Relaxed structures: In0.25Ga0.75As0.125Sb0.875/In0.25Al0.75As0.3125Sb0.6875 on GaSb(001)

Each layer is strained to the substrate's lattice, and an alloy is one quasirandom cell.

A superlattice of the two layers (Al17As9Ga18In13Sb39), relaxed in r2SCAN:
96
Lattice="8.6394 0 0 0 8.6394 0 0 0 36.8847" pbc="T T T"
In 8.625 4.325 0.776
In 8.634 8.633 0.842
Ga 4.309 4.272 0.897
Ga 4.298 0.053 0.968
Sb 6.413 4.304 2.447
Sb 2.189 0.026 2.537
Sb 6.425 0.022 2.535
Sb 2.204 4.296 2.457
Ga 2.08 2.192 4.048
Ga 6.548 2.21 4.036
Ga 6.436 6.437 3.983
Ga 2.189 6.452 3.963
As 8.63 2.27 5.419
Sb 0.006 6.371 5.432
Sb 4.321 2.176 5.493
Sb 4.298 6.445 5.54
In 8.604 0.1 6.918
Ga 4.329 0.014 6.974
Ga 0.056 4.212 6.984
Ga 4.23 4.28 7.063
As 2.147 4.206 8.407
Sb 2.238 0.094 8.502
Sb 6.459 4.299 8.507
Sb 6.377 0.007 8.595
Ga 2.211 2.276 9.963
In 2.196 6.353 9.958
Ga 6.423 2.184 10.077
Ga 6.41 6.447 10.061
Sb 0.027 2.196 11.434
Sb 8.56 6.459 11.518
Sb 4.291 2.206 11.631
Sb 4.366 6.454 11.735
In 0.013 0.031 13.154
Ga 4.317 0.052 13.196
Ga 4.329 4.285 13.248
In 8.632 4.303 13.223
Sb 2.235 0.028 14.811
Sb 6.417 0.053 14.807
Sb 2.247 4.316 14.842
Sb 6.396 4.295 14.845
Ga 2.226 6.504 16.31
Ga 6.433 6.496 16.28
Ga 2.126 2.161 16.374
Ga 6.524 2.174 16.394
As 0.008 2.225 17.717
Sb 0.003 6.417 17.724
Sb 4.324 2.141 17.892
Sb 4.339 6.511 17.894
Al 0.024 4.201 19.2
In 8.599 0.096 19.291
Al 4.313 4.318 19.379
Al 4.408 0.014 19.466
As 6.447 0.031 20.817
Sb 6.539 4.293 20.785
Sb 2.117 4.284 20.87
Sb 2.214 0.033 20.956
Al 2.126 6.463 22.393
In 6.527 6.579 22.398
In 6.48 2.065 22.468
Al 2.167 2.176 22.501
Sb 4.223 6.506 23.976
Sb 0.091 2.12 24.126
Sb 4.24 2.13 24.126
Sb 0.115 6.515 24.081
Al 4.296 4.374 25.518
Al 0.046 4.333 25.581
Al 4.184 8.578 25.638
Al 0.169 8.62 25.698
Sb 6.462 4.441 27.012
Sb 6.478 8.522 27.019
Sb 2.204 4.331 27.133
As 2.2 8.602 27.152
Al 2.283 2.041 28.531
In 6.378 2.165 28.584
Al 2.186 6.57 28.608
Al 6.475 6.478 28.687
As 0.034 6.443 29.934
Sb 0.116 2.213 30.032
As 4.302 6.513 29.984
As 4.204 2.119 30.073
Al 4.249 4.339 31.279
Al 0.086 4.468 31.417
Al 4.355 8.614 31.389
In 8.604 8.53 31.566
Sb 6.438 4.345 32.746
As 6.317 8.608 32.856
Sb 2.227 4.372 33.009
Sb 2.316 8.604 33.085
In 6.393 2.093 34.396
Al 2.218 2.177 34.533
In 6.323 6.537 34.466
Al 2.263 6.475 34.632
Sb 0.034 2.133 35.977
Sb 0.018 6.505 35.974
Sb 4.263 2.15 36.223
Sb 4.26 6.495 36.357
